Relaxed surfaces of ScInSn2Co2Ni2 (P-4m2)

Miller indices refer to the conventional cell with roughly a = 4.4 Å, c = 6.2 Å. A slab's termination, or an adsorbate's site, needn't be the most stable one. Unless it was free, the lattice is the bulk crystal's, which may come from another functional.

A (100) slab (8 Co, 4 In, 8 Ni, 4 Sc and 8 Sn atoms), relaxed in r2SCAN with the first 16 atoms held:
32
Lattice="4.4028 0 0 0 12.6578 0 0 0 21.5041" pbc="T T F"
Sn 0 3.195 5.96
Sn 0 9.524 5.96
Sc 0 6.311 6.171
Sc 0 12.64 6.171
Co 2.201 1.67 6.33
Co 2.201 7.999 6.33
Ni 2.201 4.714 6.414
Ni 2.201 11.043 6.414
Sn 2.201 0 8.401
Ni 0 1.589 8.401
In 2.201 3.164 8.401
Co 0 4.735 8.401
Sn 2.201 6.329 8.401
Ni 0 7.918 8.401
In 2.201 9.493 8.401
Co 0 11.064 8.401
Sc 0 0.016 10.581
Co 2.201 1.634 10.583
Ni 2.201 4.741 10.554
Sc 0 6.345 10.581
Co 2.201 7.963 10.583
Ni 2.201 11.07 10.554
Sn 0 3.198 10.678
Sn 0 9.526 10.678
Ni 0 1.551 12.636
Ni 0 7.88 12.636
Sn 2.201 0.012 12.757
Co 0 4.768 12.813
Sn 2.201 6.341 12.757
Co 0 11.097 12.813
In 2.201 3.114 13.202
In 2.201 9.443 13.202

A (100) slab (8 Co, 4 In, 8 Ni, 4 Sc and 8 Sn atoms), relaxed in r2SCAN with the first 16 atoms held:
32
Lattice="4.4028 0 0 0 12.6578 0 0 0 21.5041" pbc="T T F"
In 2.201 3.097 5.831
In 2.201 9.426 5.831
Co 0 4.718 6.227
Sn 2.201 6.322 6.225
Co 0 11.047 6.227
Sn 2.201 12.651 6.225
Ni 0 1.568 6.382
Ni 0 7.897 6.382
Sc 0 0 8.401
Co 2.201 1.594 8.401
Sn 0 3.164 8.401
Ni 2.201 4.74 8.401
Sc 0 6.329 8.401
Co 2.201 7.923 8.401
Sn 0 9.493 8.401
Ni 2.201 11.068 8.401
In 2.201 3.149 10.532
In 2.201 9.478 10.532
Sn 2.201 -0.001 10.617
Sn 2.201 6.328 10.617
Ni 0 1.542 10.66
Co 0 4.733 10.694
Ni 0 7.871 10.66
Co 0 11.062 10.694
Co 2.201 1.699 12.649
Ni 2.201 4.652 12.565
Co 2.201 8.028 12.649
Ni 2.201 10.981 12.565
Sc 0 6.316 12.861
Sc 0 12.645 12.861
Sn 0 3.181 13.053
Sn 0 9.51 13.053

A (100) slab with S added as an adsorbate (16 Co, 8 In, 16 Ni, 1 S, 8 Sc and 16 Sn atoms, net moment 0.6 μB), relaxed in r2SCAN with the first 32 atoms held:
65
Lattice="8.8055 0 0 0 12.6578 0 0 0 21.5041" pbc="T T F"
In 2.201 3.097 5.831
In 6.604 3.097 5.831
In 2.201 9.426 5.831
In 6.604 9.426 5.831
Co 0 4.718 6.227
Co 4.403 4.718 6.227
Sn 2.201 6.322 6.225
Sn 6.604 6.322 6.225
Co 0 11.047 6.227
Co 4.403 11.047 6.227
Sn 2.201 12.651 6.225
Sn 6.604 12.651 6.225
Ni 0 1.568 6.382
Ni 4.403 1.568 6.382
Ni 0 7.897 6.382
Ni 4.403 7.897 6.382
Sc 0 0 8.401
Sc 4.403 0 8.401
Co 2.201 1.594 8.401
Co 6.604 1.594 8.401
Sn 0 3.164 8.401
Sn 4.403 3.164 8.401
Ni 2.201 4.74 8.401
Ni 6.604 4.74 8.401
Sc 0 6.329 8.401
Sc 4.403 6.329 8.401
Co 2.201 7.923 8.401
Co 6.604 7.923 8.401
Sn 0 9.493 8.401
Sn 4.403 9.493 8.401
Ni 2.201 11.068 8.401
Ni 6.604 11.068 8.401
In 2.201 3.132 10.55
In 6.604 3.149 10.529
In 2.201 9.499 10.536
In 6.604 9.479 10.52
Sn 6.604 0.003 10.642
Sn 2.201 6.326 10.613
Sn 6.604 6.336 10.587
Ni 0 7.871 10.645
Ni 4.403 7.871 10.645
Sn 2.201 12.645 10.608
Ni 0.025 1.526 10.705
Ni 4.378 1.526 10.705
Co 0.002 4.735 10.679
Co 4.401 4.735 10.679
Co 0.006 11.078 10.727
Co 4.396 11.078 10.727
Ni 6.604 4.707 12.534
Ni 2.201 4.652 12.567
Co 2.201 8.029 12.623
Co 6.604 8 12.624
Ni 6.604 10.947 12.569
Co 6.604 1.735 12.663
Ni 2.201 10.877 12.67
Co 2.201 1.803 12.78
Sc 0.003 6.332 12.855
Sc 4.399 6.332 12.855
Sn 4.444 3.241 13.034
Sn 8.764 3.241 13.034
Sn 4.432 9.473 13.029
Sn 8.776 9.473 13.029
Sc 4.421 12.649 12.959
Sc 8.787 12.649 12.959
S 2.201 12.618 14.149
